Relaxed surfaces of CsTa14Si14N35 (P-3)

Miller indices refer to the conventional cell with roughly a = 7.8 Å, c = 15.9 Å. A slab's termination, or an adsorbate's site, needn't be the most stable one. Unless it was free, the lattice is the bulk crystal's, which may come from another functional.

A (0001) slab with O added as an adsorbate (2 Cs, 70 N, 1 O, 28 Si and 28 Ta atoms), relaxed in RPBE with the first 71 atoms held:
129
Lattice="7.8758 0 0 0 13.6413 0 0 0 32.6446" pbc="T T F"
Cs 7.842 13.625 7.31
N 1.671 0.321 10.116
N 6.757 1.285 10.118
N 3.936 2.266 10.122
N 1.124 3.241 10.115
N 6.19 4.216 10.12
N 3.378 5.194 10.118
N 0.564 6.171 10.117
N 5.628 7.146 10.118
N 2.814 8.121 10.116
N 0.001 9.1 10.118
N 5.065 10.074 10.119
N 2.247 11.047 10.114
N 7.316 12.032 10.116
N 4.498 12.992 10.117
Si 4.501 3.9 10.645
Si 1.69 4.876 10.638
Si 6.753 5.848 10.638
Si 3.94 6.821 10.635
Si 1.128 7.794 10.637
Si 6.189 8.768 10.641
Si 3.376 9.74 10.641
Si 7.873 -0.001 10.722
Si 5.054 0.973 10.665
Si 2.251 1.955 10.66
Si 7.315 2.931 10.658
Si 0.566 10.71 10.658
Si 5.617 11.688 10.661
Si 2.812 12.659 10.661
N 0.001 0 12.429
N 5.068 0.971 12.399
N 2.247 1.94 12.395
N 7.314 2.912 12.393
N 4.501 3.891 12.387
N 1.686 4.866 12.382
N 6.75 5.843 12.381
N 3.937 6.82 12.38
N 1.124 7.798 12.381
N 6.189 8.774 12.384
N 3.374 9.75 12.383
N 0.561 10.728 12.393
N 5.63 11.699 12.395
N 2.81 12.672 12.395
Ta 3.378 0.65 13.684
Ta 0.566 1.629 13.694
Ta 5.625 2.601 13.679
Ta 2.812 3.574 13.672
Ta 7.874 4.548 13.669
Ta 5.061 5.522 13.664
Ta 2.248 6.495 13.662
Ta 7.311 7.469 13.665
Ta 4.499 8.444 13.664
Ta 1.688 9.417 13.67
Ta 6.75 10.391 13.677
Ta 3.939 11.366 13.677
Ta 1.13 12.337 13.694
Ta 6.185 13.316 13.696
N 0.003 0 15.088
N 5.063 0.976 15.082
N 2.254 1.95 15.08
N 7.313 2.924 15.077
N 4.5 3.896 15.068
N 1.684 4.871 15.065
N 6.75 5.844 15.063
N 3.935 6.821 15.056
N 1.121 7.795 15.063
N 6.188 8.771 15.065
N 3.375 9.746 15.067
N 0.563 10.716 15.077
N 5.626 11.691 15.079
N 2.816 12.667 15.081
Ta 1.691 0.327 16.477
Ta 6.755 1.3 16.477
Ta 3.942 2.27 16.471
Ta 1.13 3.245 16.474
Ta 6.186 4.22 16.469
Ta 3.378 5.186 16.455
Ta 0.561 6.179 16.483
Ta 5.618 7.139 16.459
Ta 2.798 8.119 16.477
Ta 7.875 9.086 16.491
Ta 5.058 10.07 16.476
Ta 2.253 11.052 16.472
Ta 7.316 12.019 16.48
Ta 4.505 12.992 16.476
N 1.127 7.794 17.58
N 4.501 3.9 17.74
N 1.7 4.877 17.741
N 6.744 5.858 17.743
N 3.932 6.81 17.724
N 6.175 8.751 17.749
N 3.366 9.746 17.743
N 0 0.002 17.753
N 5.065 0.975 17.754
N 2.252 1.949 17.75
N 7.316 2.933 17.751
N 0.572 10.716 17.75
N 5.631 11.685 17.752
N 2.815 12.666 17.752
Si 5.063 0.973 19.508
Si 2.25 1.951 19.504
Si 7.316 2.932 19.504
Si 4.501 3.903 19.494
Si 1.691 4.904 19.507
Si 6.77 5.877 19.511
Si 3.906 6.822 19.478
Si 6.21 8.75 19.516
Si 3.342 9.724 19.51
Si 0.573 10.685 19.52
Si 5.625 11.681 19.506
Si 2.811 12.66 19.509
Si 0 13.636 19.508
N 3.374 0.648 20.009
N 0.561 1.626 20.008
N 5.626 2.603 20.006
N 2.813 3.578 19.999
N 0.004 4.559 20.003
N 5.062 5.531 19.991
N 4.49 8.435 20.005
N 6.75 10.382 20.007
N 3.936 11.356 19.999
N 1.122 12.336 20.001
N 6.186 13.311 20.009
N 2.273 6.48 20.062
N 7.293 7.469 20.083
N 1.689 9.43 20.065
Si 1.122 7.797 20.721
O 1.214 7.761 22.297
Cs 3.631 7.072 23.314

A (0001) slab (2 Cs, 70 N, 28 Si and 28 Ta atoms), relaxed in RPBE with the first 71 atoms held:
128
Lattice="7.8758 0 0 0 13.6413 0 0 0 32.6446" pbc="T T F"
Cs 7.842 13.625 7.31
N 1.671 0.321 10.116
N 6.757 1.285 10.118
N 3.936 2.266 10.122
N 1.124 3.241 10.115
N 6.19 4.216 10.12
N 3.378 5.194 10.118
N 0.564 6.171 10.117
N 5.628 7.146 10.118
N 2.814 8.121 10.116
N 0.001 9.1 10.118
N 5.065 10.074 10.119
N 2.247 11.047 10.114
N 7.316 12.032 10.116
N 4.498 12.992 10.117
Si 4.501 3.9 10.645
Si 1.69 4.876 10.638
Si 6.753 5.848 10.638
Si 3.94 6.821 10.635
Si 1.128 7.794 10.637
Si 6.189 8.768 10.641
Si 3.376 9.74 10.641
Si 7.873 -0.001 10.722
Si 5.054 0.973 10.665
Si 2.251 1.955 10.66
Si 7.315 2.931 10.658
Si 0.566 10.71 10.658
Si 5.617 11.688 10.661
Si 2.812 12.659 10.661
N 0.001 0 12.429
N 5.068 0.971 12.399
N 2.247 1.94 12.395
N 7.314 2.912 12.393
N 4.501 3.891 12.387
N 1.686 4.866 12.382
N 6.75 5.843 12.381
N 3.937 6.82 12.38
N 1.124 7.798 12.381
N 6.189 8.774 12.384
N 3.374 9.75 12.383
N 0.561 10.728 12.393
N 5.63 11.699 12.395
N 2.81 12.672 12.395
Ta 3.378 0.65 13.684
Ta 0.566 1.629 13.694
Ta 5.625 2.601 13.679
Ta 2.812 3.574 13.672
Ta 7.874 4.548 13.669
Ta 5.061 5.522 13.664
Ta 2.248 6.495 13.662
Ta 7.311 7.469 13.665
Ta 4.499 8.444 13.664
Ta 1.688 9.417 13.67
Ta 6.75 10.391 13.677
Ta 3.939 11.366 13.677
Ta 1.13 12.337 13.694
Ta 6.185 13.316 13.696
N 0.003 0 15.088
N 5.063 0.976 15.082
N 2.254 1.95 15.08
N 7.313 2.924 15.077
N 4.5 3.896 15.068
N 1.684 4.871 15.065
N 6.75 5.844 15.063
N 3.935 6.821 15.056
N 1.121 7.795 15.063
N 6.188 8.771 15.065
N 3.375 9.746 15.067
N 0.563 10.716 15.077
N 5.626 11.691 15.079
N 2.816 12.667 15.081
Ta 5.629 7.146 16.449
Ta 1.69 0.325 16.483
Ta 6.753 1.298 16.481
Ta 3.939 2.272 16.476
Ta 1.126 3.246 16.473
Ta 6.189 4.219 16.466
Ta 3.372 5.191 16.451
Ta 0.56 6.17 16.461
Ta 2.808 8.124 16.452
Ta -0.001 9.095 16.469
Ta 5.064 10.071 16.468
Ta 2.25 11.044 16.475
Ta 7.315 12.017 16.481
Ta 4.502 12.992 16.48
N 1.691 4.879 17.75
N 6.746 5.849 17.746
N 3.938 6.82 17.715
N 6.184 8.762 17.75
N 0.001 0 17.765
N 5.064 0.977 17.763
N 2.252 1.954 17.763
N 7.313 2.928 17.758
N 4.5 3.907 17.751
N 1.129 7.789 17.751
N 3.378 9.733 17.752
N 0.565 10.711 17.762
N 5.625 11.688 17.76
N 2.815 12.664 17.763
Si 3.941 6.82 19.423
Si 7.874 -0.001 19.509
Si 5.061 0.972 19.507
Si 2.248 1.944 19.506
Si 7.313 2.92 19.5
Si 4.499 3.888 19.486
Si 1.687 4.864 19.484
Si 6.76 5.846 19.48
Si 1.125 7.802 19.485
Si 6.197 8.773 19.484
Si 3.372 9.751 19.487
Si 0.562 10.722 19.504
Si 5.625 11.694 19.503
Si 2.811 12.667 19.507
N 3.374 0.649 20.028
N 0.561 1.626 20.027
N 5.624 2.604 20.025
N 2.814 3.578 20.03
N 0.002 4.553 20.023
N 5.057 5.534 20.027
N 2.267 6.499 20.029
N 7.316 7.469 20.028
N 4.498 8.429 20.029
N 1.691 9.414 20.032
N 6.749 10.387 20.026
N 3.937 11.361 20.026
N 1.124 12.34 20.028
N 6.186 13.315 20.026
Cs 3.935 6.84 22.831
